Relaxed structures from a DFT study of S substituting for Si at the coincidence interface of Pnma NiSi(010) with Ta-terminated WC-type TaN(0001)

They can include metastable forms and reference structures, such as a clean host or a free molecule. Learned potentials proposed many of the starting structures, and made any amorphous part.

A periodic cell (N57Ni72SSi71Ta76), relaxed in r2SCAN with the first 58 atoms held:
277
Lattice="5.1101 5.5699 0 -15.3303 11.1397 0 -0.7997 1.3897 23.2833" pbc="T T T"
Ni -5.706 10.782 0.133
Si 3.203 4.311 0.188
Ni 1.537 6.147 0.25
Si -11.714 9.911 0.244
Ni -13.407 11.469 0.21
Si -9.02 13.521 0.212
Ni -1.057 0.913 0.331
Si 0.641 2.353 0.281
Si -1.726 4.547 0.31
Si -9.802 7.371 0.289
Si -7.123 8.72 0.261
Ni -8.191 11.133 0.304
Ni -10.764 12.067 0.304
Ni -5.947 6.6 0.428
Ni -0.877 6.773 0.406
Si -4.217 8.342 0.368
Si -1.801 9.191 0.352
Ni -3.2 11.145 0.428
Ni -3.438 6.082 0.469
Si 0.846 8.458 0.471
N -1.903 2.437 19.924
N 2.139 5.364 19.903
N 0.242 7.666 19.917
N -12.416 11.509 19.925
N -9.488 11.824 19.906
N -6.497 12.125 19.926
N -14.309 13.854 19.919
N -11.359 14.149 19.904
N -8.415 14.457 19.9
N -10.294 16.795 19.917
N -3.801 4.75 19.964
N -0.84 5.051 19.951
N -5.695 7.109 19.98
N -2.747 7.384 19.996
N -10.554 9.184 19.959
N -7.588 9.476 19.951
N -4.634 9.766 19.971
N -1.7 10.045 20.001
N -3.565 12.411 19.983
Ta 1.862 7.042 21.324
Ta -7.904 11.197 21.326
Ta -9.766 13.466 21.331
Ta -0.34 1.745 21.382
Ta 0.819 4.392 21.363
Ta -4.139 6.348 21.449
Ta -1.116 6.737 21.421
Ta -5.986 8.781 21.414
Ta -0.087 9.301 21.376
Ta -4.951 11.445 21.409
Ta -12.706 13.131 21.354
Ta -6.839 13.784 21.362
Ta -11.604 15.769 21.408
Ta -8.736 16.132 21.385
Ta -2.147 4.115 21.474
Ta -7.13 6.185 21.466
Ta -8.928 8.512 21.467
Ta -3.072 9.076 21.471
Ta -10.824 10.837 21.452
Ni -10.795 14.22 1.742
Si -9.949 16.37 1.747
Si -7.129 12.454 1.812
Si -12.499 12.711 1.825
Ni -0.772 3.148 1.944
Ni 1.783 3.716 1.891
Si 0.146 5.343 1.93
Si 2.624 7.22 1.947
Si -9.84 10.747 1.918
Ni -8.212 14.821 1.861
Ni -10.763 8.617 1.969
Ni -3.248 3.899 2.145
Si -4.979 5.384 2.108
Si -7.45 6.948 2.134
Ni -5.749 8.596 2.132
Si -2.35 7.153 2.161
Ni -0.652 8.703 2.226
Ni -8.221 9.195 2.201
Si -4.839 10.783 2.188
Ni -3.183 9.3 2.26
Ni -0.749 0.939 3.446
Si 3.497 4.314 3.444
Si 0.945 2.434 3.539
Ni -13.482 11.394 3.503
Ni -10.896 12.094 3.489
Si -9.207 13.593 3.498
Ni 1.808 5.867 3.606
Si -11.777 9.895 3.571
Ni -8.343 11.405 3.633
Si -1.582 4.415 3.695
Si -9.287 7.971 3.733
Ni -3.308 5.883 3.812
Ni -0.724 6.573 3.755
Si 0.96 8.084 3.781
Si -6.689 9.847 3.806
Ni -5.844 12.053 3.768
Ni -5.862 6.529 3.893
Si -4.202 8.056 3.869
Si -1.59 9.923 3.886
Ni -3.303 11.375 3.877
Ni -10.848 14.202 5.141
Si -9.989 16.386 5.126
Ni -0.59 3.074 5.227
Ni 1.955 3.727 5.205
Si 2.847 7.133 5.221
Si -10.01 10.824 5.228
Si -12.52 12.681 5.154
Ni -8.305 14.875 5.212
Si 0.299 5.26 5.321
Ni -10.894 8.627 5.332
Si -7.472 12.693 5.312
Ni -3.144 3.771 5.401
Ni -8.35 9.277 5.376
Si -4.872 5.254 5.521
Si -7.47 7.094 5.531
Si -2.3 7.142 5.453
Ni -0.611 8.651 5.51
Ni -3.213 9.286 5.549
Si -4.934 10.782 5.489
Ni -5.791 8.612 5.556
Ni -0.665 0.963 6.802
Ni -13.49 11.438 6.827
Si 0.967 2.521 6.926
Ni 1.953 5.86 6.922
Ni -8.489 11.425 6.941
Ni -10.98 12.107 6.887
Si -9.312 13.645 6.881
Si -11.772 15.419 6.871
Si -1.439 4.37 6.965
Ni -0.597 6.532 7.014
Si -9.381 7.994 7.045
Si -11.817 9.901 6.965
Ni -3.196 5.826 7.107
Si 1.128 8.027 7.062
Ni -5.954 12.085 7.09
Ni -5.86 6.48 7.223
Si -4.184 7.989 7.199
Si -6.852 9.884 7.153
Ni -3.33 11.348 7.153
Si -1.593 9.829 7.28
Si -10.007 16.445 8.437
Ni -8.33 14.936 8.53
Ni 2.013 3.73 8.569
Si 3.066 7.066 8.602
Si -10.048 10.896 8.611
Si -12.547 12.656 8.553
Si -7.66 12.727 8.627
Ni -10.835 14.211 8.598
Ni -0.453 3.281 8.665
Ni -2.945 3.748 8.675
Si 0.525 5.441 8.745
Si -2.179 7.097 8.692
Ni -0.342 8.487 8.725
Ni -8.475 9.209 8.674
Si -4.753 5.159 8.757
Si -7.562 7.124 8.789
Ni -11.026 8.626 8.786
Ni -5.874 8.62 8.809
Ni -3.314 9.261 8.793
Si -4.994 10.888 8.763
Ni -13.644 11.475 10.162
Ni -5.852 6.456 10.341
Ni -3.217 5.705 10.403
Ni 2.285 5.651 10.413
Ni -11.113 12.138 10.357
Si 0.883 2.562 10.464
Si -1.143 4.756 10.503
Si -9.771 7.642 10.519
Si -12.059 9.929 10.516
Ni -3.248 11.477 10.478
Ni -6.511 11.959 10.525
Si -12.073 14.59 10.498
Si -9.479 14.728 10.488
Si 4.518 5.987 10.599
Ni 0.092 6.736 10.59
Si -4.265 7.936 10.56
Si 1.269 8.698 10.635
Si -7.355 9.687 10.62
Si -8.833 12.165 10.646
Ni -1.658 2.484 10.653
Ni -2.031 7.985 10.715
Ni -9.733 9.923 10.701
Ni -5.095 9.952 10.764
S -1.568 10.098 10.965
Ta 0.713 4.407 12.643
Ta -12.732 13.181 12.627
Ta 1.801 6.985 12.701
Ta -13.8 10.53 12.69
Ta -9.752 13.481 12.727
Ta -6.714 13.806 12.662
Ta -11.652 15.835 12.737
Ta -0.346 1.762 12.797
Ta -2.312 4.084 12.753
Ta -7.064 6.153 12.826
Ta -4.123 6.438 12.776
Ta -1.217 6.637 12.756
Ta -8.838 8.525 12.791
Ta -5.984 8.752 12.777
Ta -3.109 9.136 12.774
Ta -0.104 9.321 12.755
Ta -10.81 10.912 12.767
Ta -7.838 11.167 12.788
Ta -4.907 11.489 12.77
N -1.948 2.413 14.191
N 1.018 2.733 14.172
N -3.868 4.76 14.222
N -0.888 5.042 14.19
N 2.081 5.357 14.158
N -8.647 6.837 14.249
N -2.784 7.418 14.216
N 0.178 7.67 14.183
N -10.514 9.191 14.185
N -7.545 9.479 14.245
N -4.654 9.773 14.229
N -1.702 10.053 14.235
N -12.429 11.513 14.162
N -9.442 11.822 14.214
N -6.482 12.13 14.207
N -11.369 14.154 14.157
N -8.363 14.461 14.16
N -10.274 16.792 14.191
N -5.704 7.112 14.261
Ta -0.333 1.742 15.621
Ta -2.228 4.076 15.63
Ta 0.739 4.377 15.588
Ta -1.156 6.716 15.632
Ta 1.81 7.013 15.605
Ta -0.079 9.351 15.642
Ta -10.815 10.843 15.621
Ta -7.849 11.144 15.641
Ta -12.705 13.179 15.585
Ta -9.738 13.481 15.605
Ta -6.773 13.782 15.604
Ta -11.631 15.812 15.604
Ta -8.665 16.114 15.599
Ta -7.059 6.142 15.68
Ta -4.109 6.426 15.662
Ta -8.928 8.5 15.654
Ta -5.978 8.786 15.668
Ta -3.032 9.069 15.661
Ta -4.897 11.431 15.654
N 2.091 5.353 17.04
N -12.429 11.52 17.045
N -14.309 13.865 17.042
N -11.356 14.155 17.036
N -8.39 14.458 17.042
N -10.276 16.79 17.048
N -1.943 2.427 17.058
N -3.831 4.761 17.09
N -0.87 5.058 17.067
N -5.706 7.114 17.114
N -2.756 7.404 17.102
N 0.202 7.695 17.069
N -10.545 9.183 17.069
N -7.584 9.472 17.091
N -4.627 9.76 17.104
N -1.679 10.043 17.109
N -9.47 11.818 17.058
N -6.504 12.12 17.071
N -3.551 12.405 17.107
Ta -0.328 1.746 18.495
Ta -2.208 4.083 18.53
Ta 0.752 4.379 18.494
Ta -1.138 6.715 18.528
Ta 1.829 7.016 18.487
Ta -8.936 8.498 18.544
Ta -5.979 8.78 18.547
Ta -0.062 9.352 18.53
Ta -10.823 10.836 18.516
Ta -7.861 11.134 18.504
Ta -4.902 11.426 18.538
Ta -12.704 13.178 18.483
Ta -9.749 13.478 18.479
Ta -6.785 13.778 18.504
Ta -11.627 15.816 18.491
Ta -8.668 16.113 18.493
Ta -7.056 6.139 18.565
Ta -4.096 6.423 18.556
Ta -3.021 9.064 18.562

A periodic cell (N57Ni72SSi71Ta76), relaxed in r2SCAN with the first 58 atoms held:
277
Lattice="5.1101 5.5699 0 -15.3303 11.1397 0 -0.7997 1.3897 23.2833" pbc="T T T"
Ni -5.706 10.782 0.133
Si 3.203 4.311 0.188
Ni 1.537 6.147 0.25
Si -11.714 9.911 0.244
Ni -13.407 11.469 0.21
Si -9.02 13.521 0.212
Ni -1.057 0.913 0.331
Si 0.641 2.353 0.281
Si -1.726 4.547 0.31
Si -9.802 7.371 0.289
Si -7.123 8.72 0.261
Ni -8.191 11.133 0.304
Ni -10.764 12.067 0.304
Ni -5.947 6.6 0.428
Ni -0.877 6.773 0.406
Si -4.217 8.342 0.368
Si -1.801 9.191 0.352
Ni -3.2 11.145 0.428
Ni -3.438 6.082 0.469
Si 0.846 8.458 0.471
N -1.903 2.437 19.924
N 2.139 5.364 19.903
N 0.242 7.666 19.917
N -12.416 11.509 19.925
N -9.488 11.824 19.906
N -6.497 12.125 19.926
N -14.309 13.854 19.919
N -11.359 14.149 19.904
N -8.415 14.457 19.9
N -10.294 16.795 19.917
N -3.801 4.75 19.964
N -0.84 5.051 19.951
N -5.695 7.109 19.98
N -2.747 7.384 19.996
N -10.554 9.184 19.959
N -7.588 9.476 19.951
N -4.634 9.766 19.971
N -1.7 10.045 20.001
N -3.565 12.411 19.983
Ta 1.862 7.042 21.324
Ta -7.904 11.197 21.326
Ta -9.766 13.466 21.331
Ta -0.34 1.745 21.382
Ta 0.819 4.392 21.363
Ta -4.139 6.348 21.449
Ta -1.116 6.737 21.421
Ta -5.986 8.781 21.414
Ta -0.087 9.301 21.376
Ta -4.951 11.445 21.409
Ta -12.706 13.131 21.354
Ta -6.839 13.784 21.362
Ta -11.604 15.769 21.408
Ta -8.736 16.132 21.385
Ta -2.147 4.115 21.474
Ta -7.13 6.185 21.466
Ta -8.928 8.512 21.467
Ta -3.072 9.076 21.471
Ta -10.824 10.837 21.452
Ni -10.797 14.218 1.747
Si -7.138 12.464 1.825
Si -12.499 12.704 1.831
Si -9.95 16.368 1.751
Ni -0.772 3.142 1.945
Ni 1.784 3.708 1.895
Si 0.147 5.335 1.926
Si 2.623 7.215 1.949
Si -9.834 10.754 1.925
Ni -8.211 14.82 1.866
Ni -10.755 8.621 1.978
Ni -3.246 3.899 2.138
Si -4.977 5.389 2.107
Si -7.44 6.963 2.133
Ni -5.741 8.616 2.131
Si -2.351 7.163 2.153
Ni -0.65 8.705 2.221
Ni -8.206 9.212 2.208
Si -4.837 10.802 2.191
Ni -3.183 9.31 2.264
Ni -0.754 0.932 3.452
Si 0.937 2.43 3.545
Si 3.493 4.307 3.452
Ni -13.484 11.39 3.512
Ni -10.894 12.094 3.497
Si -9.205 13.594 3.508
Ni 1.802 5.86 3.611
Si -11.773 9.893 3.585
Ni -8.332 11.413 3.648
Si -1.587 4.41 3.695
Ni -0.725 6.568 3.744
Si -9.274 7.997 3.746
Ni -3.302 5.886 3.798
Si 0.965 8.077 3.771
Si -6.669 9.855 3.827
Ni -5.829 12.07 3.778
Ni -5.854 6.545 3.9
Si -4.202 8.066 3.868
Si -1.579 9.939 3.869
Ni -3.292 11.4 3.873
Si -9.999 16.38 5.135
Ni -0.605 3.072 5.235
Ni 1.938 3.722 5.212
Si 2.83 7.129 5.231
Si -10.001 10.832 5.242
Si -12.523 12.675 5.163
Ni -10.854 14.198 5.154
Ni -8.304 14.871 5.225
Si 0.282 5.261 5.327
Si -7.455 12.694 5.335
Ni -3.147 3.757 5.407
Si -2.296 7.141 5.442
Ni -10.876 8.637 5.354
Ni -8.33 9.3 5.395
Si -4.851 5.24 5.49
Si -7.455 7.136 5.527
Ni -0.605 8.641 5.479
Ni -3.191 9.311 5.518
Si -4.909 10.813 5.501
Ni -5.757 8.638 5.6
Ni -0.691 0.957 6.813
Ni -13.505 11.425 6.83
Si 0.95 2.502 6.924
Ni 1.924 5.859 6.924
Ni -10.98 12.102 6.903
Si -9.314 13.638 6.889
Si -11.792 15.419 6.876
Si -1.465 4.36 6.976
Ni -0.615 6.54 7.035
Si -11.824 9.904 6.975
Ni -8.476 11.423 6.973
Ni -3.2 5.823 7.1
Si -9.333 8.051 7.109
Si 1.065 8.053 7.102
Ni -5.914 12.117 7.105
Ni -5.806 6.484 7.157
Si -4.075 7.999 7.193
Si -6.831 9.901 7.197
Si -1.571 9.869 7.207
Ni -3.28 11.39 7.159
Si -10.028 16.435 8.443
Si -12.57 12.647 8.548
Ni -8.346 14.924 8.543
Ni 1.99 3.708 8.561
Si 3.004 7.065 8.596
Si -10.051 10.883 8.626
Si -7.656 12.722 8.646
Ni -10.853 14.199 8.598
Ni -0.493 3.241 8.656
Ni -3.004 3.747 8.694
Si 0.496 5.394 8.729
Si -2.16 6.996 8.743
Ni -5.696 8.571 8.684
Si -4.903 10.844 8.703
Si -4.794 5.219 8.803
Si -7.445 7.1 8.822
Ni -11.021 8.629 8.765
Ni -0.488 8.586 8.8
Ni -8.404 9.198 8.792
Ni -3.156 9.274 8.887
Ni -13.69 11.493 10.168
Ni -3.205 5.647 10.423
Ni 2.281 5.598 10.413
Ni -5.83 6.521 10.442
Ni -11.183 12.144 10.366
Si 0.838 2.596 10.476
Si -1.125 4.712 10.518
Si -9.854 7.612 10.529
Si -12.133 9.926 10.518
Ni -6.562 11.932 10.545
Si -12.091 14.562 10.498
Si -9.51 14.748 10.494
Ni -1.759 2.472 10.641
Si 4.48 6.018 10.596
Ni 0.122 6.673 10.576
Si -4.213 7.955 10.566
Si -1.46 9.993 10.61
Ni -3.2 11.521 10.554
Si 1.145 8.765 10.66
Ni -9.889 9.894 10.696
Ni -5.049 9.982 10.715
Si -8.928 12.258 10.671
Ni -2.019 7.851 10.783
S -7.311 9.675 10.877
Ta -12.753 13.185 12.643
Ta 0.708 4.405 12.651
Ta 1.785 6.993 12.701
Ta -13.808 10.533 12.695
Ta -9.784 13.52 12.742
Ta -6.725 13.808 12.664
Ta -11.667 15.841 12.739
Ta -0.364 1.765 12.794
Ta -2.315 4.084 12.761
Ta -7.035 6.109 12.781
Ta -4.098 6.422 12.771
Ta -1.193 6.634 12.781
Ta -8.844 8.508 12.76
Ta -5.952 8.742 12.758
Ta -3.076 9.154 12.75
Ta -0.13 9.331 12.778
Ta -10.827 10.923 12.76
Ta -7.857 11.187 12.775
Ta -4.904 11.468 12.767
N -1.958 2.414 14.195
N 1.01 2.732 14.176
N -3.863 4.765 14.235
N -0.888 5.034 14.206
N 2.078 5.358 14.163
N -8.648 6.833 14.225
N -5.694 7.108 14.237
N -2.771 7.415 14.214
N 0.18 7.67 14.199
N -10.512 9.187 14.172
N -7.549 9.475 14.218
N -4.645 9.769 14.222
N -1.701 10.051 14.242
N -12.436 11.517 14.17
N -9.45 11.825 14.204
N -6.489 12.13 14.2
N -11.384 14.159 14.17
N -8.366 14.464 14.165
N -10.287 16.797 14.193
Ta -0.338 1.742 15.622
Ta -2.23 4.076 15.637
Ta 0.736 4.376 15.595
Ta -1.155 6.714 15.642
Ta 1.806 7.013 15.609
Ta -8.928 8.498 15.635
Ta -0.078 9.353 15.649
Ta -10.818 10.841 15.617
Ta -7.852 11.141 15.63
Ta -4.9 11.429 15.644
Ta -12.711 13.179 15.592
Ta -9.742 13.481 15.608
Ta -6.775 13.781 15.6
Ta -11.636 15.813 15.608
Ta -8.67 16.115 15.603
Ta -7.059 6.143 15.665
Ta -4.106 6.428 15.658
Ta -5.977 8.784 15.654
Ta -3.033 9.069 15.656
N 2.089 5.353 17.044
N -12.43 11.519 17.046
N -14.312 13.864 17.046
N -11.358 14.155 17.04
N -8.391 14.457 17.042
N -1.944 2.426 17.062
N -3.832 4.763 17.094
N -0.87 5.057 17.074
N -5.708 7.116 17.105
N -2.757 7.406 17.102
N 0.202 7.697 17.076
N -10.544 9.181 17.063
N -7.585 9.47 17.079
N -4.629 9.76 17.097
N -1.68 10.046 17.107
N -9.47 11.815 17.055
N -6.506 12.118 17.065
N -3.552 12.405 17.095
N -10.279 16.79 17.05
Ta -0.329 1.745 18.497
Ta -2.21 4.084 18.533
Ta 0.751 4.379 18.497
Ta -1.139 6.717 18.531
Ta 1.828 7.016 18.489
Ta -8.936 8.497 18.537
Ta -5.979 8.78 18.541
Ta -0.063 9.354 18.532
Ta -10.823 10.834 18.514
Ta -7.861 11.133 18.5
Ta -4.902 11.426 18.533
Ta -12.705 13.177 18.485
Ta -9.749 13.477 18.479
Ta -6.785 13.777 18.502
Ta -11.628 15.816 18.493
Ta -8.669 16.111 18.494
Ta -7.057 6.14 18.559
Ta -4.097 6.424 18.554
Ta -3.022 9.066 18.56

A periodic cell (N57Ni72SSi71Ta76), relaxed in r2SCAN with the first 58 atoms held:
277
Lattice="5.1101 5.5699 0 -15.3303 11.1397 0 -0.7997 1.3897 23.2833" pbc="T T T"
Ni -5.706 10.782 0.133
Si 3.203 4.311 0.188
Ni 1.537 6.147 0.25
Si -11.714 9.911 0.244
Ni -13.407 11.469 0.21
Si -9.02 13.521 0.212
Ni -1.057 0.913 0.331
Si 0.641 2.353 0.281
Si -1.726 4.547 0.31
Si -9.802 7.371 0.289
Si -7.123 8.72 0.261
Ni -8.191 11.133 0.304
Ni -10.764 12.067 0.304
Ni -5.947 6.6 0.428
Ni -0.877 6.773 0.406
Si -4.217 8.342 0.368
Si -1.801 9.191 0.352
Ni -3.2 11.145 0.428
Ni -3.438 6.082 0.469
Si 0.846 8.458 0.471
N -1.903 2.437 19.924
N 2.139 5.364 19.903
N 0.242 7.666 19.917
N -12.416 11.509 19.925
N -9.488 11.824 19.906
N -6.497 12.125 19.926
N -14.309 13.854 19.919
N -11.359 14.149 19.904
N -8.415 14.457 19.9
N -10.294 16.795 19.917
N -3.801 4.75 19.964
N -0.84 5.051 19.951
N -5.695 7.109 19.98
N -2.747 7.384 19.996
N -10.554 9.184 19.959
N -7.588 9.476 19.951
N -4.634 9.766 19.971
N -1.7 10.045 20.001
N -3.565 12.411 19.983
Ta 1.862 7.042 21.324
Ta -7.904 11.197 21.326
Ta -9.766 13.466 21.331
Ta -0.34 1.745 21.382
Ta 0.819 4.392 21.363
Ta -4.139 6.348 21.449
Ta -1.116 6.737 21.421
Ta -5.986 8.781 21.414
Ta -0.087 9.301 21.376
Ta -4.951 11.445 21.409
Ta -12.706 13.131 21.354
Ta -6.839 13.784 21.362
Ta -11.604 15.769 21.408
Ta -8.736 16.132 21.385
Ta -2.147 4.115 21.474
Ta -7.13 6.185 21.466
Ta -8.928 8.512 21.467
Ta -3.072 9.076 21.471
Ta -10.824 10.837 21.452
Ni -10.796 14.23 1.746
Si -7.127 12.475 1.811
Si -12.5 12.72 1.824
Si -9.95 16.382 1.757
Ni -0.77 3.152 1.949
Ni 1.784 3.723 1.897
Si 0.147 5.348 1.935
Si -9.83 10.769 1.929
Ni -8.21 14.834 1.86
Si 2.624 7.221 1.952
Ni -10.748 8.633 1.974
Ni -3.241 3.903 2.141
Si -4.965 5.39 2.105
Si -7.439 6.981 2.124
Ni -5.734 8.626 2.13
Si -2.347 7.162 2.156
Ni -0.644 8.708 2.223
Ni -8.199 9.233 2.196
Si -4.82 10.81 2.181
Ni -3.17 9.315 2.256
Ni -0.751 0.953 3.459
Si 3.496 4.325 3.457
Ni -13.48 11.417 3.508
Ni -10.888 12.122 3.491
Si -9.203 13.625 3.509
Si 0.939 2.455 3.555
Ni 1.806 5.88 3.623
Si -11.765 9.926 3.567
Ni -8.323 11.439 3.646
Si -1.585 4.418 3.705
Si -9.248 8.018 3.742
Ni -3.296 5.895 3.814
Ni -0.721 6.581 3.756
Si 0.966 8.097 3.786
Si -6.666 9.889 3.802
Ni -5.811 12.098 3.752
Ni -5.841 6.553 3.88
Si -4.173 8.07 3.855
Si -1.57 9.949 3.869
Ni -3.276 11.413 3.857
Si -9.99 16.412 5.143
Ni 1.948 3.746 5.223
Si 2.834 7.152 5.245
Si -9.986 10.863 5.231
Si -12.514 12.703 5.16
Ni -10.842 14.229 5.162
Ni -8.29 14.917 5.211
Ni -0.6 3.094 5.254
Si 0.286 5.281 5.343
Ni -10.858 8.673 5.324
Si -7.43 12.749 5.297
Ni -3.151 3.782 5.425
Ni -8.312 9.321 5.406
Si -4.857 5.28 5.514
Si -7.435 7.14 5.515
Si -2.292 7.16 5.461
Ni -5.736 8.65 5.523
Ni -0.605 8.673 5.499
Ni -3.182 9.325 5.525
Si -4.879 10.843 5.475
Ni -0.678 0.981 6.828
Ni -13.482 11.454 6.837
Si 0.968 2.522 6.935
Ni 1.932 5.881 6.939
Ni -8.424 11.491 6.91
Ni -10.955 12.149 6.884
Si -9.272 13.681 6.888
Si -11.778 15.445 6.89
Si -1.465 4.389 6.994
Si -11.79 9.944 6.956
Ni -3.205 5.856 7.119
Ni -0.61 6.566 7.05
Si -9.329 8.052 7.069
Si 1.068 8.08 7.121
Si -6.726 9.969 7.086
Ni -5.889 12.152 7.091
Ni -5.815 6.544 7.193
Si -4.108 8.05 7.216
Si -1.577 9.909 7.224
Ni -3.289 11.417 7.167
Ni -8.322 9.377 8.53
Si -9.999 16.451 8.451
Ni 2.009 3.721 8.574
Si 3.009 7.086 8.605
Si -9.975 10.962 8.574
Si -12.531 12.663 8.558
Si -7.58 12.771 8.621
Ni -10.816 14.219 8.599
Ni -8.289 14.97 8.552
Ni -0.482 3.255 8.665
Ni -3.002 3.782 8.711
Si 0.504 5.403 8.74
Si -2.163 7.056 8.739
Ni -10.948 8.731 8.726
Si -4.943 10.863 8.717
Si -4.804 5.267 8.836
Si -7.491 7.217 8.782
Ni -0.481 8.638 8.816
Ni -5.767 8.665 8.767
Ni -3.182 9.315 8.892
Ni -13.638 11.495 10.179
Ni 2.281 5.619 10.417
Ni -3.191 5.704 10.421
Ni -5.892 6.611 10.433
Ni -11.088 12.193 10.356
Si 0.861 2.585 10.475
Si -1.137 4.721 10.515
Si -12.015 9.975 10.512
Ni -3.256 11.646 10.523
Si -12.063 14.573 10.5
Si -9.456 14.742 10.497
Ni -1.749 2.473 10.647
Si 4.502 6.004 10.592
Ni 0.11 6.69 10.579
Si -4.2 7.963 10.585
Si -7.265 9.703 10.553
Ni -9.608 10.011 10.603
Si -1.53 10.081 10.616
Ni -6.493 11.943 10.591
Si -8.792 12.203 10.628
S -9.912 7.668 10.736
Si 1.153 8.777 10.666
Ni -5.005 9.99 10.747
Ni -1.998 7.915 10.775
Ta 0.712 4.4 12.65
Ta -12.737 13.168 12.631
Ta 1.784 6.989 12.7
Ta -13.807 10.523 12.699
Ta -10.823 10.876 12.748
Ta -9.77 13.461 12.725
Ta -6.773 13.77 12.687
Ta -11.661 15.831 12.737
Ta -0.362 1.761 12.79
Ta -2.324 4.083 12.758
Ta -7.042 6.114 12.794
Ta -4.125 6.42 12.772
Ta -1.203 6.631 12.77
Ta -8.866 8.486 12.759
Ta -5.983 8.744 12.762
Ta -3.086 9.148 12.769
Ta -0.153 9.323 12.772
Ta -7.868 11.118 12.786
Ta -4.926 11.464 12.789
N -1.958 2.408 14.191
N 1.012 2.726 14.171
N -3.871 4.757 14.23
N -0.891 5.031 14.2
N 2.078 5.353 14.159
N -8.655 6.821 14.245
N -5.706 7.103 14.244
N -2.786 7.412 14.212
N 0.175 7.664 14.193
N -10.534 9.164 14.179
N -7.563 9.454 14.235
N -4.66 9.764 14.224
N -1.708 10.044 14.248
N -12.437 11.502 14.161
N -9.456 11.803 14.207
N -6.511 12.102 14.218
N -11.377 14.145 14.156
N -8.383 14.445 14.163
N -10.282 16.786 14.189
Ta -0.338 1.736 15.618
Ta -2.232 4.071 15.633
Ta 0.735 4.371 15.591
Ta -1.159 6.709 15.638
Ta 1.805 7.007 15.606
Ta -8.938 8.485 15.647
Ta -0.083 9.347 15.647
Ta -10.824 10.829 15.616
Ta -7.862 11.127 15.64
Ta -12.711 13.171 15.585
Ta -9.748 13.47 15.604
Ta -6.784 13.766 15.607
Ta -11.636 15.806 15.603
Ta -8.673 16.106 15.6
Ta -7.066 6.135 15.674
Ta -4.112 6.421 15.658
Ta -5.986 8.775 15.658
Ta -3.038 9.063 15.661
Ta -4.906 11.419 15.656
N 2.088 5.349 17.041
N -12.434 11.513 17.044
N -14.313 13.86 17.043
N -11.36 14.15 17.036
N -8.397 14.45 17.043
N -10.28 16.785 17.048
N -1.945 2.422 17.059
N -3.833 4.759 17.092
N -0.872 5.053 17.07
N -5.711 7.11 17.11
N -2.76 7.4 17.102
N 0.2 7.692 17.073
N -10.552 9.174 17.067
N -7.591 9.461 17.088
N -4.634 9.753 17.103
N -1.683 10.039 17.111
N -9.478 11.808 17.057
N -6.513 12.11 17.072
N -3.556 12.398 17.103
Ta -0.33 1.743 18.495
Ta -2.21 4.082 18.531
Ta 0.75 4.377 18.495
Ta -1.14 6.714 18.529
Ta 1.827 7.014 18.488
Ta -8.939 8.493 18.541
Ta -5.982 8.776 18.544
Ta -0.064 9.351 18.531
Ta -10.826 10.832 18.514
Ta -7.865 11.129 18.503
Ta -4.905 11.422 18.537
Ta -12.706 13.175 18.483
Ta -9.752 13.474 18.479
Ta -6.788 13.774 18.504
Ta -11.629 15.813 18.491
Ta -8.671 16.109 18.493
Ta -7.059 6.136 18.563
Ta -4.098 6.421 18.555
Ta -3.024 9.062 18.562
